Relaxed structures: C2/m CuAl(11-2) on Pm-3m RbCaF3(110)

1 cell of CuAl(11-2) on 2 of RbCaF3(110), with [1-10] along [1-10]; the film is strained by +4.0% and −0.4% in the plane and −1.1% along its normal. The learned potential PET-MAD placed the film on the substrate, for up to three pairs of terminations. DFT then relaxed up to 6 Å on each side of the interface, with the rest of the substrate held and the rest of the film rigid, and the same atoms of each slab alone.

The interface (25 Al, 12 Ca, 25 Cu, 36 F and 12 Rb atoms), relaxed in r2SCAN+rVV10:
110
Lattice="0 6.2758 0 -8.8753 0 0 0 0 44.8" pbc="T T F"
F -6.654 1.979 7.136
F -2.216 1.979 7.136
F -8.871 5.999 8.036
F -4.434 5.999 8.036
Ca -6.652 0.092 8.159
Ca -2.214 0.092 8.159
Rb -8.873 3.101 8.242
Rb -4.435 3.101 8.242
F -6.657 4.557 9.523
F -2.219 4.557 9.523
F -6.662 1.299 9.97
F -2.224 1.299 9.97
Ca -6.654 3.124 11.26
Ca -2.217 3.124 11.26
F -8.874 3.17 11.282
F -4.436 3.17 11.282
Rb -8.874 6.248 11.353
Rb -4.436 6.248 11.353
F -6.657 1.569 12.852
F -2.219 1.569 12.852
F -6.657 4.707 12.852
F -2.219 4.707 12.852
Ca -6.657 0 14.42
F -4.438 0 14.42
Ca -2.219 0 14.42
F 0 0 14.42
Rb -4.438 3.138 14.42
Rb 0 3.138 14.42
F -6.657 1.569 15.989
F -2.219 1.569 15.989
F -6.657 4.707 15.989
F -2.219 4.707 15.989
Rb -4.438 0 17.558
Rb 0 0 17.558
Ca -6.657 3.138 17.558
F -4.438 3.138 17.558
Ca -2.219 3.138 17.558
F 0 3.138 17.558
F -6.657 1.569 19.127
F -2.219 1.569 19.127
F -6.657 4.707 19.127
F -2.219 4.707 19.127
F -4.433 0.101 20.646
Rb -8.858 3.147 20.64
Rb -4.422 3.153 20.622
F -8.874 6.238 20.653
Ca -6.659 6.271 20.689
Ca -2.211 6.254 20.689
F -6.541 4.536 22.07
F -2.276 4.563 22.156
F -6.769 1.387 22.448
F -2.115 1.361 22.443
F -8.859 3.279 23.449
Rb -4.44 0.047 23.543
F -4.421 2.913 23.477
Rb -0.046 6.189 23.7
Ca -2.194 3.084 23.818
Ca -6.625 3.166 23.781
F -6.512 5.228 24.861
F -2.758 4.853 25.055
Al -6.684 5.017 26.64
Cu -0.187 4.279 26.689
Al -2.631 4.626 26.836
Al -7.636 2.442 26.907
Cu -5.095 2.976 26.969
Cu -1.389 2.251 27.175
Al -3.549 0.988 27.295
Al -0.072 0.133 27.643
Cu -6.107 0.868 27.784
Cu -4.663 5.16 28.149
Cu -3.313 3.105 28.825
Al -0.696 3.824 29.049
Al -5.854 3.144 29.282
Cu -8.042 1.76 29.36
Al -1.811 1.328 29.508
Cu -4.396 0.914 29.718
Al -6.595 5.826 29.801
Al -2.957 5.093 30.188
Cu -0.295 5.885 30.231
Cu -7.711 3.845 30.821
Cu -6.298 1.792 31.331
Al -3.679 2.594 31.385
Al -8.863 1.837 31.762
Cu -2.179 0.476 31.883
Al -4.804 0.054 32.036
Cu -7.431 5.907 32.191
Al -0.746 4.544 32.31
Al -5.96 3.804 32.689
Cu -3.333 4.583 32.729
Cu -1.891 2.532 33.257
Cu -0.443 0.476 33.79
Al -6.67 1.283 33.858
Al -3.016 0.519 34.264
Cu -5.232 5.443 34.359
Cu -1.56 4.584 34.648
Al -7.791 5.085 34.575
Al -3.768 3.225 34.782
Al -0.049 2.524 35.065
Cu -6.335 3.264 35.169
Cu -5.001 1.18 35.82
Cu -3.481 5.448 36.282
Al -0.919 6.238 36.313
Cu -8.336 4.179 36.818
Al -5.946 5.257 36.862
Cu -4.493 3.296 37.114
Al -1.948 3.838 37.138
Al -2.961 1.399 37.215
Al -6.782 2.221 37.396
Cu -0.462 2.009 37.499
Cu -7.84 0.114 37.731

The strained slab of C2/m CuAl(11-2) alone (25 Al and 25 Cu atoms), relaxed in r2SCAN+rVV10:
50
Lattice="0 6.2758 0 -8.8753 0 0 0 0 25.6" pbc="T T F"
Cu -0.215 4.282 7.202
Al -7.665 2.389 7.428
Al -6.74 4.927 7.522
Cu -5.066 2.97 7.596
Al -2.62 4.522 7.56
Cu -1.376 2.234 7.847
Al -3.541 0.919 7.901
Al -0.116 0.125 8.247
Cu -6.096 0.87 8.394
Cu -4.657 5.128 8.844
Cu -3.329 3.045 9.476
Al -0.603 3.821 9.614
Al -5.88 3.091 9.89
Cu -8.051 1.721 9.992
Al -1.799 1.313 10.148
Cu -4.392 0.874 10.356
Al -6.619 5.82 10.427
Al -2.92 5.05 10.801
Cu -0.308 5.854 10.882
Cu -7.715 3.808 11.453
Cu -6.303 1.754 11.958
Al -3.691 2.557 12.015
Al -8.867 1.795 12.393
Cu -2.182 0.434 12.513
Al -4.808 0.012 12.667
Cu -7.434 5.865 12.821
Al -0.749 4.502 12.94
Al -5.963 3.761 13.319
Cu -3.336 4.54 13.359
Cu -1.894 2.49 13.887
Cu -0.446 0.433 14.421
Al -6.673 1.24 14.488
Al -3.019 0.477 14.894
Cu -5.235 5.401 14.989
Al -7.794 5.043 15.205
Cu -1.563 4.542 15.279
Al -3.771 3.183 15.413
Al -0.052 2.482 15.695
Cu -6.339 3.222 15.799
Cu -5.004 1.137 16.45
Cu -3.484 5.406 16.913
Al -0.922 6.196 16.943
Cu -8.339 4.137 17.448
Al -5.949 5.214 17.493
Cu -4.497 3.253 17.744
Al -2.964 1.357 17.846
Al -1.951 3.796 17.769
Al -6.785 2.179 18.027
Cu -0.465 1.966 18.129
Cu -7.843 0.071 18.361

The interface (25 Al, 12 Ca, 25 Cu, 36 F and 12 Rb atoms), relaxed in r2SCAN+rVV10:
110
Lattice="0 6.2758 0 -8.8753 0 0 0 0 44.8" pbc="T T F"
F -6.654 1.979 7.154
F -2.216 1.979 7.154
F -8.871 5.999 8.053
F -4.434 5.999 8.053
Ca -6.652 0.092 8.177
Ca -2.214 0.092 8.177
Rb -8.873 3.101 8.26
Rb -4.435 3.101 8.26
F -6.657 4.557 9.541
F -2.219 4.557 9.541
F -6.662 1.299 9.988
F -2.224 1.299 9.988
Ca -6.654 3.124 11.277
Ca -2.217 3.124 11.277
F -8.874 3.17 11.3
F -4.436 3.17 11.3
Rb -8.874 6.248 11.371
Rb -4.436 6.248 11.371
F -6.657 1.569 12.869
F -2.219 1.569 12.869
F -6.657 4.707 12.869
F -2.219 4.707 12.869
Ca -6.657 0 14.438
F -4.438 0 14.438
Ca -2.219 0 14.438
F 0 0 14.438
Rb -4.438 3.138 14.438
Rb 0 3.138 14.438
F -6.657 1.569 16.007
F -2.219 1.569 16.007
F -6.657 4.707 16.007
F -2.219 4.707 16.007
Rb -4.438 0 17.576
Rb 0 0 17.576
Ca -6.657 3.138 17.576
F -4.438 3.138 17.576
Ca -2.219 3.138 17.576
F 0 3.138 17.576
F -6.657 1.569 19.145
F -2.219 1.569 19.145
F -6.657 4.707 19.145
F -2.219 4.707 19.145
F -4.411 0.059 20.649
F -8.852 6.242 20.646
Rb -8.873 3.119 20.709
Rb -4.393 3.147 20.66
Ca -6.636 6.241 20.686
Ca -2.186 6.269 20.713
F -6.6 4.534 22.162
F -2.211 4.561 22.166
F -6.708 1.377 22.402
F -2.048 1.461 22.434
Rb -4.383 0.047 23.492
F -4.361 2.901 23.499
F -8.822 3.228 23.631
Rb -8.797 6.134 23.567
Ca -6.593 3.039 23.837
Ca -2.17 3.171 23.919
F -2.292 5.316 24.902
F -5.977 4.79 24.994
Al -2.243 6.015 26.566
Al -5.963 5.022 26.756
Cu -8.536 5.677 26.876
Al -6.973 1.192 26.975
Cu -4.501 0.683 27.093
Cu -0.627 1.622 27.23
Al -2.971 2.525 27.341
Al -7.916 3.551 27.82
Cu -5.458 2.829 27.88
Cu -1.357 4.266 28.037
Cu -3.902 4.775 28.224
Cu -2.616 0.518 29.046
Al -0.025 6.181 29.232
Al -5.153 0.497 29.431
Cu -7.326 1.873 29.542
Al -1.133 2.327 29.637
Cu -3.754 2.72 29.831
Al -5.893 4.101 29.946
Cu -8.489 4.042 30.374
Al -2.308 4.818 30.389
Cu -7.025 6.069 30.967
Al -2.967 1.061 31.54
Cu -5.598 1.839 31.5
Al -8.184 1.803 31.916
Cu -1.5 3.164 32.037
Al -4.125 3.586 32.19
Cu -6.752 4.009 32.345
Al -0.067 5.372 32.464
Al -5.281 6.112 32.843
Cu -2.639 5.33 32.875
Cu -1.22 1.106 33.405
Cu -8.639 3.172 33.941
Al -5.998 2.366 34.039
Al -2.321 3.122 34.424
Cu -4.537 4.467 34.48
Al -7.127 4.877 34.683
Cu -0.882 5.298 34.833
Al -3.069 0.398 34.946
Al -8.303 1.103 35.175
Cu -5.629 0.358 35.344
Cu -4.285 2.449 35.989
Cu -2.838 4.466 36.435
Al -8.829 3.697 36.535
Al -5.377 4.519 36.917
Cu -7.556 5.817 36.973
Cu -3.885 0.301 37.244
Al -6.353 1.86 37.204
Al -2.203 2.234 37.307
Al -1.254 6 37.325
Cu -8.726 1.609 37.624

The strained slab of C2/m CuAl(11-2) alone (25 Al and 25 Cu atoms), relaxed in r2SCAN+rVV10:
50
Lattice="0 6.2758 0 -8.8753 0 0 0 0 25.6" pbc="T T F"
Cu -1.032 3.693 7.235
Cu -8.404 5.581 7.443
Al -2.082 5.815 7.496
Al -6.899 1.136 7.732
Al -5.903 4.938 7.686
Cu -4.382 0.57 7.824
Cu -0.523 1.469 8.092
Al -2.915 2.514 8.072
Al -7.935 3.509 8.614
Cu -5.378 2.727 8.66
Cu -3.844 4.738 9.097
Cu -2.522 0.533 9.778
Al -8.792 6.073 9.852
Al -5.083 0.498 10.165
Cu -7.278 1.856 10.309
Al -1.044 2.35 10.364
Cu -3.623 2.725 10.58
Al -5.827 4.077 10.693
Al -2.166 4.833 11.096
Cu -8.406 4.044 11.151
Cu -6.949 6.078 11.711
Cu -5.511 1.847 12.242
Al -2.88 1.069 12.282
Al -8.098 1.811 12.658
Cu -1.413 3.172 12.779
Al -4.039 3.594 12.932
Cu -6.665 4.017 13.086
Al -8.856 5.38 13.206
Cu -2.552 5.338 13.617
Al -5.194 6.121 13.585
Cu -1.133 1.114 14.147
Cu -8.552 3.18 14.683
Al -5.911 2.374 14.781
Al -2.234 3.13 15.166
Cu -4.45 4.475 15.222
Al -7.04 4.885 15.425
Cu -0.795 5.306 15.574
Al -2.982 0.406 15.688
Al -8.216 1.111 15.917
Cu -5.542 0.366 16.086
Cu -4.199 2.457 16.731
Cu -2.751 4.474 17.177
Al -8.742 3.705 17.277
Al -5.29 4.527 17.659
Cu -7.469 5.826 17.715
Al -6.266 1.868 17.946
Cu -3.798 0.309 17.986
Al -2.116 2.242 18.049
Al -1.167 6.009 18.067
Cu -8.639 1.617 18.366

The interface (25 Al, 12 Ca, 25 Cu, 36 F and 12 Rb atoms), relaxed in r2SCAN+rVV10:
110
Lattice="0 6.2758 0 -8.8753 0 0 0 0 44.8" pbc="T T F"
F -6.654 1.979 7.208
F -2.216 1.979 7.208
F -8.871 5.999 8.108
F -4.434 5.999 8.108
Ca -6.652 0.092 8.231
Ca -2.214 0.092 8.231
Rb -8.873 3.101 8.315
Rb -4.435 3.101 8.315
F -6.657 4.557 9.595
F -2.219 4.557 9.595
F -6.662 1.299 10.042
F -2.224 1.299 10.042
Ca -6.654 3.124 11.332
Ca -2.217 3.124 11.332
F -8.874 3.17 11.354
F -4.436 3.17 11.354
Rb -8.874 6.248 11.425
Rb -4.436 6.248 11.425
F -6.657 1.569 12.924
F -2.219 1.569 12.924
F -6.657 4.707 12.924
F -2.219 4.707 12.924
Ca -6.657 0 14.492
F -4.438 0 14.492
Ca -2.219 0 14.492
F 0 0 14.492
Rb -4.438 3.138 14.492
Rb 0 3.138 14.492
F -6.657 1.569 16.061
F -2.219 1.569 16.061
F -6.657 4.707 16.061
F -2.219 4.707 16.061
Rb -4.438 0 17.63
Rb 0 0 17.63
Ca -6.657 3.138 17.63
F -4.438 3.138 17.63
Ca -2.219 3.138 17.63
F 0 3.138 17.63
F -6.657 1.569 19.199
F -2.219 1.569 19.199
F -6.657 4.707 19.199
F -2.219 4.707 19.199
F -8.869 0.028 20.743
F -4.443 0.043 20.699
Rb -4.419 3.102 20.735
Rb -0.014 3.143 20.721
Ca -6.655 0.001 20.767
Ca -2.221 6.268 20.768
F -2.26 4.436 22.015
F -6.587 4.646 22.313
F -2.229 1.482 22.443
F -6.622 1.507 22.467
Rb -8.866 0.167 23.642
F -8.83 3.049 23.624
Rb -4.516 6.19 23.581
F -4.41 3.007 23.714
Ca -2.159 3.251 23.876
Ca -6.639 3.183 23.987
F -2.171 5.373 24.57
F -7.118 5.104 25.212
Cu -4.128 2.139 25.978
Cu -2.721 6.184 26.401
Al -7.54 4.816 26.925
Cu -1.309 4.144 26.982
Al -3.878 4.183 27.224
Al -8.612 2.355 27.319
Cu -6.093 2.757 27.303
Cu -2.277 1.984 27.574
Al -4.678 0.608 27.685
Al -0.822 6.174 28.087
Cu -7.18 0.639 28.215
Cu -5.759 4.86 28.723
Cu -4.307 2.806 29.273
Al -1.722 3.604 29.383
Al -6.861 2.845 29.682
Cu -0.202 1.542 29.808
Al -2.802 1.049 29.895
Cu -5.398 0.64 30.126
Al -7.633 5.577 30.244
Al -3.949 4.802 30.616
Cu -1.305 5.621 30.657
Cu -8.743 3.571 31.225
Cu -7.299 1.529 31.768
Al -4.668 2.307 31.807
Al -1.011 1.565 32.184
Cu -3.202 0.204 32.304
Al -5.827 6.057 32.458
Cu -8.454 5.635 32.612
Al -1.769 4.272 32.731
Al -6.946 3.515 33.088
Cu -4.335 4.308 33.143
Cu -2.913 2.258 33.633
Cu -1.429 0.197 34.231
Al -7.72 1.028 34.283
Al -4 0.235 34.693
Cu -6.224 5.173 34.73
Al -8.838 4.683 34.915
Cu -2.574 4.336 35.097
Al -4.723 2.958 35.232
Cu -7.24 3.028 35.657
Al -1.731 2.063 35.816
Cu -6.012 0.91 36.226
Cu -4.548 5.179 36.711
Al -1.7 5.875 36.87
Al -8.325 1.311 37.079
Cu -0.45 3.696 37.128
Al -7.11 5.088 37.171
Al -3.875 1.15 37.465
Cu -5.506 3.072 37.55
Al -2.967 3.602 37.668

The strained slab of C2/m CuAl(11-2) alone (25 Al and 25 Cu atoms), relaxed in r2SCAN+rVV10:
50
Lattice="0 6.2758 0 -8.8753 0 0 0 0 25.6" pbc="T T F"
Cu -4.031 2.082 6.933
Cu -2.737 6.205 7.509
Cu -1.352 4.168 7.919
Al -3.919 4.196 8.044
Cu -6.098 2.8 8.239
Al -7.669 4.75 8.165
Al -8.689 2.311 8.252
Cu -2.294 2.01 8.632
Al -4.745 0.657 8.659
Al -0.871 6.189 9.106
Cu -7.204 0.677 9.171
Cu -5.716 4.89 9.704
Cu -4.306 2.859 10.224
Al -1.71 3.65 10.345
Al -6.881 2.865 10.621
Cu -0.209 1.56 10.805
Al -2.836 1.077 10.88
Cu -5.426 0.674 11.105
Al -7.653 5.601 11.198
Al -3.955 4.83 11.604
Cu -1.335 5.649 11.654
Cu -8.754 3.603 12.207
Cu -7.318 1.563 12.74
Al -4.687 2.341 12.78
Al -1.029 1.599 13.156
Cu -3.22 0.238 13.277
Al -5.846 6.091 13.43
Cu -8.472 5.669 13.585
Al -1.787 4.306 13.704
Al -6.964 3.549 14.061
Cu -4.353 4.342 14.115
Cu -2.932 2.292 14.606
Cu -1.447 0.231 15.204
Al -7.738 1.062 15.255
Al -4.018 0.27 15.666
Cu -6.242 5.207 15.703
Al -8.856 4.716 15.888
Cu -2.592 4.37 16.07
Al -4.742 2.992 16.204
Cu -7.258 3.062 16.629
Al -1.749 2.097 16.788
Cu -6.03 0.944 17.199
Cu -4.566 5.213 17.683
Al -1.719 5.909 17.842
Al -8.344 1.345 18.051
Cu -0.468 3.731 18.101
Al -7.128 5.122 18.143
Al -3.894 1.184 18.437
Cu -5.525 3.106 18.522
Al -2.986 3.636 18.64
